Relaxed surfaces of MgCd2S3 (Cmc21)

Miller indices refer to the conventional cell with roughly a = 12.4 Å, b = 7.2 Å, c = 6.7 Å. A slab's termination, or an adsorbate's site, needn't be the most stable one. Unless it was free, the lattice is the bulk crystal's, which may come from another functional.

A (100) slab (8 Cd, 4 Mg and 12 S atoms), relaxed in r2SCAN:
24
Lattice="6.6733 0 0 0 7.1239 0 0 0 24.6242" pbc="T T F"
S 4.118 2.225 7.105
S 0.782 4.899 7.105
Cd 6.448 2.733 7.655
Cd 3.111 4.391 7.655
Mg 3.401 1.141 9.145
Mg 0.065 5.983 9.145
S 0.937 1.149 9.245
S 4.273 5.975 9.245
S 4.192 2.331 11.174
S 0.855 4.793 11.174
Cd 0.078 2.363 11.328
Cd 3.414 4.761 11.328
Cd 3.414 1.199 13.296
Cd 0.078 5.925 13.296
S 0.855 1.231 13.451
S 4.192 5.893 13.451
S 4.273 2.413 15.379
S 0.937 4.711 15.379
Mg 0.065 2.421 15.479
Mg 3.401 4.703 15.479
Cd 3.111 0.829 16.969
Cd 6.448 6.295 16.969
S 0.782 1.337 17.519
S 4.118 5.787 17.519

A (110) slab (8 Cd, 4 Mg and 12 S atoms), relaxed in r2SCAN with the first 8 atoms held:
24
Lattice="6.6733 0 0 0 7.1231 0 0 0 24.722" pbc="T T F"
S 4.129 3.004 11.249
Cd 3.345 0.585 11.328
Cd 0.008 2.976 11.284
S 0.793 0.557 11.363
S 0.793 4.222 13.359
Cd 3.345 4.178 13.366
Mg 0.003 6.537 13.376
S 4.225 6.567 13.429
S 0.742 0.538 7.068
S 4.187 3.103 7.163
Cd 3.085 0.971 7.631
Mg 6.457 2.64 7.604
S 0.903 4.095 9.177
Mg 3.376 4.155 9.185
Cd 0.041 6.51 9.188
S 4.144 6.479 9.254
S 0.893 0.526 15.363
S 4.139 2.915 15.423
Mg 3.363 0.589 15.457
Cd 0.039 2.933 15.469
Cd 6.403 6.145 17.028
Cd 3.059 4.504 17.058
S 4.073 6.681 17.533
S 0.737 3.993 17.648

A (010) slab (12 Cd, 6 Mg and 18 S atoms), relaxed in r2SCAN:
36
Lattice="6.6733 0 0 0 12.3371 0 0 0 22.8437" pbc="T T F"
S 0.854 0 7.033
S 0.746 4.187 7.108
S 0.746 8.15 7.108
Mg 3.07 0 7.771
Cd 3.027 4.129 7.88
Cd 3.027 8.208 7.88
Cd 0.106 2.052 8.253
Mg 0.081 6.169 8.326
Cd 0.106 10.285 8.253
S 4.192 2.002 8.493
S 4.192 10.335 8.493
S 4.287 6.169 8.615
S 0.992 6.169 10.658
S 0.881 2.001 10.761
S 0.881 10.336 10.761
Mg 3.439 6.169 10.94
Cd 3.434 2.037 10.966
Cd 3.434 10.3 10.966
Mg 0.102 0 11.904
Cd 0.097 4.131 11.878
Cd 0.097 8.206 11.878
S 4.218 4.167 12.083
S 4.218 8.17 12.083
S 4.328 0 12.186
S 0.95 0 14.229
S 0.856 4.166 14.351
S 0.856 8.171 14.351
Mg 3.418 0 14.518
Cd 3.443 4.116 14.59
Cd 3.443 8.221 14.59
Cd 6.364 2.039 14.964
Cd 6.364 10.298 14.964
Mg 6.406 6.169 15.072
S 4.083 1.982 15.736
S 4.083 10.355 15.736
S 4.19 6.169 15.811

A (310) slab (12 Cd, 6 Mg and 18 S atoms), relaxed in r2SCAN:
36
Lattice="6.6733 0 0 0 12.3385 0 0 0 22.825" pbc="T T F"
S 4.078 1.022 6.996
S 4.201 5.216 7.135
S 4.081 9.188 7.104
Cd 6.348 1.024 7.818
Mg 6.433 5.151 7.797
Cd 6.365 9.212 7.867
Cd 3.448 3.111 8.244
Mg 3.423 7.183 8.292
Cd 3.432 11.301 8.281
S 0.86 3.126 8.479
S 0.944 7.132 8.487
S 0.859 11.3 8.593
S 4.232 7.212 10.661
S 4.215 3.02 10.753
S 4.31 11.379 10.754
Cd 0.095 3.049 10.949
Cd 0.11 7.194 10.942
Mg 0.089 11.325 10.942
Mg 3.426 1.012 11.883
Cd 3.447 5.142 11.883
Cd 3.431 9.288 11.876
S 0.974 0.958 12.071
S 0.879 9.316 12.072
S 0.895 5.125 12.164
S 4.195 1.036 14.232
S 4.281 5.205 14.338
S 4.196 9.211 14.346
Cd 0.096 1.036 14.544
Mg 0.086 5.154 14.533
Cd 0.112 9.226 14.581
Cd 3.028 3.125 14.958
Mg 3.096 7.185 15.028
Cd 3.012 11.313 15.007
S 0.744 3.149 15.721
S 0.864 7.12 15.69
S 0.741 11.315 15.829
